Relaxed structures: Pnnm Bi2O2S(021) on Fd-3m Ge(111)

1 cell of Bi2O2S(021) on 4 of Ge(111), with [100] along [10-1]; the film is strained by +3.4% and −2.2% in the plane and +0.1% along its normal. The learned potential PET-MAD placed the film on the substrate, for up to three pairs of terminations. DFT then relaxed up to 6 Å on each side of the interface, with the rest of the substrate held and the rest of the film rigid, and the same atoms of each slab alone.

The interface (28 Bi, 56 Ge, 4 H, 28 O and 14 S atoms), relaxed in r2SCAN+rVV10:
130
Lattice="4.0008 0 0 0 13.8592 0 0 0 60.48" pbc="T T F"
H 2.011 1.156 7.137
H 0.011 4.621 7.137
H 2.011 8.085 7.137
H 0.011 11.55 7.137
Ge 2.009 1.157 8.679
Ge 0.009 4.622 8.679
Ge 2.009 8.086 8.679
Ge 0.009 11.551 8.679
Ge 0.008 2.312 9.458
Ge 2.008 5.776 9.458
Ge 0.008 9.241 9.458
Ge 2.008 12.706 9.458
Ge 0.007 2.311 11.903
Ge 2.008 5.775 11.903
Ge 0.007 9.24 11.903
Ge 2.008 12.705 11.903
Ge 0.007 0 12.725
Ge 2.007 3.465 12.725
Ge 0.007 6.93 12.725
Ge 2.007 10.395 12.725
Ge 0 0 15.174
Ge 2 3.465 15.174
Ge 0 6.93 15.174
Ge 2 10.394 15.174
Ge 2 1.155 15.991
Ge 0 4.62 15.991
Ge 2 8.085 15.991
Ge 0 11.549 15.991
Ge 2 1.155 18.441
Ge 0 4.62 18.441
Ge 2 8.085 18.441
Ge 0 11.549 18.441
Ge 0 2.31 19.257
Ge 2 5.775 19.257
Ge 0 9.239 19.257
Ge 2 12.704 19.257
Ge 0 2.31 21.707
Ge 2 5.775 21.707
Ge 0 9.239 21.707
Ge 2 12.704 21.707
Ge 0 0 22.524
Ge 2 3.465 22.524
Ge 0 6.93 22.524
Ge 2 10.394 22.524
Ge 3.992 6.866 24.931
Ge 3.999 0.013 25.018
Ge 1.997 3.454 24.995
Ge 1.969 10.439 24.976
Ge 1.99 8.082 25.56
Ge 2.002 1.163 25.874
Ge 3.997 4.578 25.866
Ge 3.962 11.571 25.88
Ge 1.984 8.106 27.92
Ge 1.988 1.216 28.363
Ge 3.994 4.526 28.366
Ge 3.912 11.518 28.39
Ge 1.994 5.848 28.879
Ge 3.983 9.127 28.857
Ge 1.894 12.752 29.153
Ge 3.998 2.256 29.417
O 2.016 6.356 30.63
O 1.755 12.947 30.996
Bi 3.954 7.564 31.114
S 2.075 9.466 32.011
Bi 1.056 1.847 32.241
Bi 3.315 12.178 32.256
O 3.609 0.387 33.02
S 3.735 3.692 33.423
O 0.215 7.197 33.618
Bi 2.429 6.234 34.273
Bi 0.312 9.306 34.256
S 1.941 11.907 34.544
O 1.572 1.387 34.878
O 2.183 8.318 35.047
Bi 3.445 0.386 35.326
Bi 1.454 3.336 35.865
O 3.588 2.394 36.569
S 3.766 5.864 36.578
O 0.162 9.335 36.643
Bi 2.289 8.302 37.249
Bi 0.294 11.438 37.544
O 1.614 3.409 38.214
O 2.151 10.399 38.189
S 1.889 13.821 38.198
Bi 3.474 2.389 38.865
Bi 1.47 5.521 39.154
O 3.615 4.485 39.801
S 3.888 7.914 39.816
O 0.153 11.354 39.828
Bi 2.289 10.331 40.478
Bi 0.294 13.468 40.772
S 1.889 1.991 41.427
O 1.614 5.438 41.442
O 2.151 12.428 41.417
Bi 3.474 4.418 42.093
Bi 1.47 7.55 42.383
O 3.615 6.514 43.03
S 3.888 9.943 43.044
O 0.153 13.383 43.056
Bi 2.289 12.36 43.706
Bi 0.294 1.637 44.001
O 2.151 0.598 44.646
S 1.889 4.02 44.655
O 1.614 7.467 44.671
Bi 3.474 6.447 45.322
Bi 1.47 9.579 45.611
O 0.153 1.553 46.285
O 3.615 8.543 46.258
S 3.888 11.972 46.272
Bi 2.289 0.53 46.935
Bi 0.294 3.667 47.229
O 2.151 2.627 47.874
S 1.889 6.049 47.884
O 1.614 9.496 47.899
Bi 3.349 8.318 48.571
Bi 1.477 11.51 48.809
O 0.166 3.612 49.494
O 3.592 10.576 49.527
S 0.048 0.165 49.571
Bi 2.326 2.601 50.15
Bi 0.294 5.818 50.755
S 1.831 8.112 50.993
O 1.568 11.414 51.13
O 2.145 4.641 51.203
Bi 3.546 10.42 51.711
Bi 1.24 13.497 51.967
O 3.529 12.471 52.606
S 3.956 2.294 52.683
O 0.145 5.528 52.88
Bi 2.421 4.312 53.313

The strained slab of Pnnm Bi2O2S(021) alone (28 Bi, 28 O and 14 S atoms), relaxed in r2SCAN+rVV10:
70
Lattice="4.0008 0 0 0 13.8592 0 0 0 35.84" pbc="T T F"
Bi 3.792 7.702 6.832
O 2.082 6.421 7.217
S 2.078 9.646 7.415
O 1.562 13.277 7.542
Bi 3.229 12.213 8.209
Bi 1.539 1.437 8.443
O 0.041 7.306 8.917
O 3.575 0.521 9.036
S 3.924 3.927 9.084
Bi 2.085 6.008 9.292
Bi 0.173 9.256 10.066
O 1.587 1.349 10.617
S 2.051 11.76 10.576
O 2.109 8.32 10.698
Bi 3.465 0.423 11.344
Bi 1.322 3.621 11.649
O 3.575 2.438 12.273
O 0.105 9.268 12.323
S 3.819 5.794 12.37
Bi 2.223 8.244 12.94
Bi 0.227 11.38 13.234
O 1.548 3.351 13.904
O 2.085 10.341 13.879
S 1.823 13.763 13.888
Bi 3.408 2.331 14.555
Bi 1.404 5.463 14.844
O 3.549 4.427 15.492
S 3.821 7.856 15.506
O 0.087 11.296 15.518
Bi 2.223 10.273 16.168
Bi 0.227 13.41 16.462
S 1.823 1.933 17.117
O 1.548 5.38 17.132
O 2.085 12.37 17.108
Bi 3.408 4.36 17.783
Bi 1.404 7.492 18.073
O 3.549 6.456 18.72
S 3.821 9.885 18.734
O 0.087 13.325 18.746
Bi 2.223 12.302 19.396
Bi 0.227 1.579 19.691
O 2.085 0.54 20.336
S 1.823 3.962 20.345
O 1.548 7.409 20.361
Bi 3.408 6.389 21.012
Bi 1.404 9.521 21.301
O 3.549 8.485 21.948
O 0.087 1.495 21.975
S 3.821 11.914 21.962
Bi 2.223 0.472 22.625
Bi 0.227 3.609 22.919
O 2.085 2.569 23.564
S 1.823 5.991 23.573
O 1.548 9.438 23.589
Bi 3.282 8.26 24.261
Bi 1.411 11.452 24.499
O 0.1 3.554 25.183
O 3.526 10.518 25.218
S 3.982 0.107 25.261
Bi 2.26 2.543 25.84
Bi 0.228 5.76 26.445
S 1.764 8.054 26.683
O 1.502 11.356 26.82
O 2.079 4.583 26.893
Bi 3.48 10.362 27.401
Bi 1.174 13.439 27.657
O 3.463 12.413 28.296
S 3.89 2.236 28.373
O 0.079 5.47 28.57
Bi 2.355 4.254 29.003
